Relaxed structures: R-3m NaHoS2(10-14) on F-43m AlAs(100)

2 cells of NaHoS2(10-14) on 4 of AlAs(100), with [20-2-1] along [01-1]; the film is strained by +1.9% and +0.6% in the plane and −0.3% along its normal. The learned potential PET-MAD placed the film on the substrate, for up to three pairs of terminations. DFT then relaxed up to 6 Å on each side of the interface, with the rest of the substrate held and the rest of the film rigid, and the same atoms of each slab alone.

The interface (28 Al, 28 As, 14 Ho, 14 Na and 28 S atoms), relaxed in r2SCAN+rVV10:
112
Lattice="0 8.0146 0 -8.0146 0 0 0 0 50.4" pbc="T T F"
As -2.003 0.286 6.764
As -2.002 3.728 6.762
As -6.011 4.293 6.764
As -6.01 7.735 6.762
Al -6.008 2.007 6.94
Al -2.001 6.014 6.94
Al -4.006 4.005 8.233
Al 0 4.005 8.234
Al -8.013 8.013 8.233
Al -4.008 8.012 8.234
As -8 2 9.683
As -4.022 2.002 9.683
As -3.993 6.007 9.683
As -0.015 6.009 9.683
Al -6.011 2.004 11.096
Al -2.004 2.004 11.096
Al -6.011 6.011 11.096
Al -2.004 6.011 11.096
As -6.011 0 12.513
As -2.004 0 12.513
As -6.011 4.007 12.513
As -2.004 4.007 12.513
Al -4.007 0 13.93
Al 0 0 13.93
Al -4.007 4.007 13.93
Al 0 4.007 13.93
As -4.007 2.004 15.347
As 0 2.004 15.347
As -4.007 6.011 15.347
As 0 6.011 15.347
Al -6.011 2.004 16.763
Al -2.004 2.004 16.763
Al -6.011 6.011 16.763
Al -2.004 6.011 16.763
As -6.011 0 18.18
As -2.004 0 18.18
As -6.011 4.007 18.18
As -2.004 4.007 18.18
Al 0 0.017 19.608
Al -4.007 4.024 19.598
Al 0 3.991 19.599
Al -4.008 7.996 19.596
As -4.008 2.003 20.978
As -4.008 6.009 21.04
As -0.001 6.004 20.993
As -0.001 2.013 21.052
Al -5.962 1.935 22.444
Al -2.054 1.935 22.444
Al -6.047 6.031 22.45
Al -1.969 6.031 22.45
As -5.772 3.996 23.873
As -2.244 3.996 23.873
As -6.242 8.01 23.916
As -1.774 8.01 23.916
Al -0.001 3.657 24.509
Al -4.008 7.59 24.565
S -4.009 6.408 26.614
S -0.001 2.586 26.688
S -0.002 6.099 26.694
Na -6.212 0.369 26.795
Na -1.806 0.369 26.796
Ho -5.932 4.465 26.776
Ho -2.086 4.464 26.775
S -4.009 2.515 26.887
Ho -4.009 2.449 29.523
S -5.996 4.331 29.482
S -2.022 4.331 29.482
Na -0.002 6.432 29.516
Na -4.009 6.51 29.549
S -6.051 0.597 29.609
S -1.967 0.597 29.609
Ho -0.002 2.498 29.561
Ho -6.012 0.518 32.327
Ho -2.005 0.518 32.327
S -4.009 2.393 32.257
S -0.002 2.393 32.257
Na -6.012 4.526 32.327
Na -2.005 4.526 32.327
S -4.009 6.658 32.396
S -0.002 6.658 32.396
S -6.013 0.442 35.048
S -2.005 0.442 35.048
Na -4.009 2.574 35.117
Na -0.001 2.574 35.117
Ho -4.009 6.582 35.117
Ho -0.001 6.582 35.117
S -6.013 4.707 35.187
S -2.005 4.707 35.187
S -4.009 6.506 37.838
S -0.002 6.506 37.838
Na -6.012 0.623 37.908
Na -2.005 0.623 37.908
Ho -6.012 4.631 37.908
Ho -2.005 4.631 37.908
S -4.009 2.756 37.977
S -0.002 2.756 37.977
S -6.012 0.784 40.73
S -2.005 0.784 40.73
Ho -4.009 2.699 40.737
Ho -0.002 2.699 40.737
S -6.013 4.562 40.651
S -2.006 4.562 40.651
Na -4.01 6.662 40.742
Na -0.002 6.662 40.742
Ho -6.011 0.6 43.364
Ho -2.004 0.6 43.364
S -4.008 2.519 43.46
S -0.001 2.519 43.46
Na -6.009 4.745 43.534
Na -2.002 4.745 43.534
S -8.013 6.855 43.64
S -4.006 6.855 43.64

The strained slab of R-3m NaHoS2(10-14) alone (14 Ho, 14 Na and 28 S atoms), relaxed in r2SCAN+rVV10:
56
Lattice="0 8.0146 0 -8.0146 0 0 0 0 30.24" pbc="T T F"
S -4.009 6.236 6.63
S -0.002 6.236 6.631
Na -6.009 0.344 6.72
Na -2.004 0.346 6.719
S -4.008 2.585 6.807
S -0.002 2.585 6.807
Ho -6.013 4.488 6.915
Ho -2.006 4.488 6.915
Ho -4.009 2.411 9.52
Ho -0.002 2.41 9.519
S -6.013 4.313 9.52
S -2.006 4.314 9.52
Na -4.008 6.468 9.505
Na -0.002 6.465 9.507
S -6.013 0.562 9.604
S -2.005 0.562 9.604
Ho -6.013 0.485 12.331
Ho -2.006 0.485 12.331
S -4.009 2.36 12.261
S -0.002 2.36 12.261
Na -6.013 4.492 12.331
Na -2.006 4.492 12.331
S -4.009 6.624 12.4
S -0.002 6.624 12.4
S -6.013 0.409 15.051
S -2.006 0.409 15.051
Na -4.009 2.541 15.121
Na -0.002 2.541 15.121
Ho -4.009 6.548 15.121
Ho -0.002 6.548 15.121
S -6.013 4.673 15.19
S -2.006 4.673 15.19
S -4.009 6.472 17.842
S -0.002 6.472 17.842
Na -6.013 0.59 17.911
Na -2.006 0.59 17.911
Ho -6.013 4.597 17.911
Ho -2.006 4.597 17.911
S -4.009 2.722 17.981
S -0.002 2.722 17.981
S -6.013 0.75 20.734
S -2.005 0.75 20.734
Ho -4.01 2.666 20.741
Ho -0.002 2.666 20.741
S -6.014 4.529 20.654
S -2.006 4.529 20.654
Na -4.01 6.628 20.746
Na -0.003 6.628 20.746
Ho -6.012 0.567 23.368
Ho -2.005 0.567 23.368
S -4.008 2.485 23.464
S -0.001 2.485 23.464
Na -6.01 4.712 23.537
Na -2.002 4.712 23.537
S -8.014 6.821 23.643
S -4.006 6.821 23.643

The interface (28 Al, 28 As, 14 Ho, 14 Na and 28 S atoms), relaxed in r2SCAN+rVV10:
112
Lattice="0 8.0146 0 -8.0146 0 0 0 0 53.76" pbc="T T F"
As -2.001 3.984 6.903
As -6.008 7.992 6.903
Al -4.533 0.002 8.699
Al -3.483 4.006 8.695
Al -0.526 4.009 8.699
Al -7.49 8.014 8.695
As -8.011 2.005 10.011
As -4.007 2.004 10.014
As -4.003 6.012 10.011
As 0 6.012 10.014
Al -6.011 2.027 11.442
Al -2.003 1.98 11.44
Al -6.01 5.987 11.44
Al -2.004 6.035 11.442
As -6.011 0 12.852
As -2.004 0 12.852
As -6.011 4.007 12.852
As -2.004 4.007 12.852
Al -4.007 0 14.269
Al 0 0 14.269
Al -4.007 4.007 14.269
Al 0 4.007 14.269
As -4.007 2.004 15.685
As 0 2.004 15.685
As -4.007 6.011 15.685
As 0 6.011 15.685
Al -6.011 2.004 17.102
Al -2.004 2.004 17.102
Al -6.011 6.011 17.102
Al -2.004 6.011 17.102
As -6.011 0 18.519
As -2.004 0 18.519
As -6.011 4.007 18.519
As -2.004 4.007 18.519
Al -4.007 0 19.936
Al 0 0 19.936
Al -4.007 4.007 19.936
Al 0 4.007 19.936
As -0.002 6.011 21.346
As -4.008 2.003 21.351
As -0.005 2.005 21.367
As -4.013 6.014 21.361
Al -5.995 2.006 22.777
Al -2.026 2.006 22.787
Al -6.033 6.016 22.777
Al -1.99 6.015 22.768
As -6.024 0.004 24.217
As -6.009 4.011 24.211
As -2.013 4.021 24.211
As -1.997 8.009 24.217
Al -0.006 0.56 25.541
Al -0.006 3.485 25.51
Al -4.013 4.588 25.518
Al -4.013 7.5 25.514
As -0.071 2.04 27.323
As -4.078 6.073 27.36
S -0.134 7.739 29.779
Na -6.144 1.899 29.881
Na -2.126 1.899 29.878
S -4.143 7.824 29.938
S -4.145 4.076 30.013
S -0.135 4.138 29.985
Ho -6.131 6.008 30.027
Ho -2.151 6.008 30.017
Ho -4.144 3.969 32.703
Ho -0.139 3.977 32.696
S -6.147 5.861 32.663
S -2.143 5.86 32.66
Na -4.144 8.007 32.731
Na -0.139 8.007 32.666
S -6.155 2.118 32.781
S -2.136 2.117 32.78
S -4.146 3.927 35.429
S -0.139 3.927 35.429
Ho -6.149 2.052 35.498
Ho -2.142 2.052 35.498
Na -6.149 6.059 35.498
Na -2.142 6.059 35.498
S -4.146 0.176 35.568
S -0.139 0.176 35.568
S -6.149 1.976 38.219
S -2.142 1.976 38.219
Ho -4.146 0.101 38.289
Ho -0.138 0.101 38.289
Na -4.146 4.108 38.289
Na -0.138 4.108 38.289
S -6.149 6.24 38.358
S -2.142 6.24 38.358
S -4.146 0.025 41.01
S -0.139 0.025 41.01
Na -6.149 2.157 41.079
Na -2.142 2.157 41.079
S -4.146 4.289 41.148
S -0.139 4.289 41.148
Ho -6.149 6.164 41.079
Ho -2.142 6.164 41.079
S -6.15 6.096 43.822
S -2.143 6.096 43.822
Na -4.146 0.181 43.914
Na -0.139 0.181 43.914
S -6.149 2.318 43.901
S -2.142 2.318 43.901
Ho -4.146 4.233 43.909
Ho -0.139 4.233 43.909
Ho -6.149 2.134 46.535
Ho -2.141 2.134 46.535
S -4.145 4.052 46.631
S -0.138 4.052 46.631
Na -6.146 6.279 46.705
Na -2.139 6.279 46.705
S -4.143 0.373 46.811
S -0.136 0.373 46.811
